Relaxed structures from a DFT study of the recoil ejection of H from the surface of initially bare Cu(111), then modified (added H: 18.2 per nm²)

They can include metastable forms, forms that only their symmetry keeps from distorting, and reference structures, such as a clean host or a free molecule. Many lattices were held, and may come from another functional. Learned potentials proposed many of the starting structures, and made any amorphous part.

A slab (60 Cu and 12 H atoms), relaxed in r2SCAN with the first 24 atoms held:
72
Lattice="8.7209 0 0 -4.3605 7.5525 0 0 0 23.1" pbc="T T F"
Cu 2.907 0 2
Cu 7.267 0 2
Cu 0.727 1.259 2
Cu 5.087 1.259 2
Cu -1.454 2.518 2
Cu 2.907 2.518 2
Cu 0.727 3.776 2
Cu 5.087 3.776 2
Cu -1.454 5.035 2
Cu 2.907 5.035 2
Cu -3.634 6.294 2
Cu 0.727 6.294 2
Cu 1.454 0 4.056
Cu 5.814 0 4.056
Cu -0.727 1.259 4.056
Cu 3.634 1.259 4.056
Cu 1.453 2.518 4.056
Cu 5.814 2.518 4.056
Cu -0.727 3.776 4.056
Cu 3.634 3.776 4.056
Cu -2.907 5.035 4.056
Cu 1.453 5.035 4.056
Cu -0.727 6.294 4.056
Cu 3.634 6.294 4.056
Cu 2.175 1.25 6.133
Cu 6.536 1.25 6.133
Cu -0.005 2.509 6.134
Cu 4.356 2.509 6.133
Cu 2.175 3.768 6.134
Cu 6.536 3.768 6.134
Cu -0.005 5.027 6.134
Cu 4.356 5.027 6.134
Cu -2.185 6.285 6.133
Cu 2.175 6.285 6.133
Cu -0.005 7.544 6.133
Cu 4.356 7.544 6.134
Cu 0.722 1.25 8.194
Cu 5.082 1.25 8.194
Cu 2.902 2.509 8.194
Cu 7.263 2.509 8.194
Cu 0.722 3.768 8.194
Cu 5.082 3.768 8.194
Cu -1.458 5.027 8.194
Cu 2.902 5.027 8.194
Cu 0.722 6.285 8.194
Cu 5.082 6.285 8.194
Cu -1.458 7.544 8.194
Cu 2.902 7.544 8.194
Cu 3.631 1.255 10.343
Cu 7.991 1.255 10.343
Cu 1.451 2.514 10.343
Cu 5.811 2.514 10.343
Cu -0.729 3.772 10.343
Cu 3.631 3.772 10.343
Cu 1.451 5.031 10.343
Cu 5.811 5.031 10.343
Cu -0.73 6.29 10.343
Cu 3.631 6.29 10.343
Cu -2.91 7.549 10.343
Cu 1.451 7.549 10.343
H 2.175 1.251 11.195
H 6.536 1.251 11.195
H -0.005 2.51 11.195
H 4.356 2.51 11.195
H 2.175 3.769 11.195
H 6.536 3.769 11.195
H -0.005 5.028 11.195
H 4.355 5.028 11.195
H -2.185 6.286 11.195
H 2.175 6.286 11.195
H -0.005 7.545 11.195
H 4.356 7.545 11.195
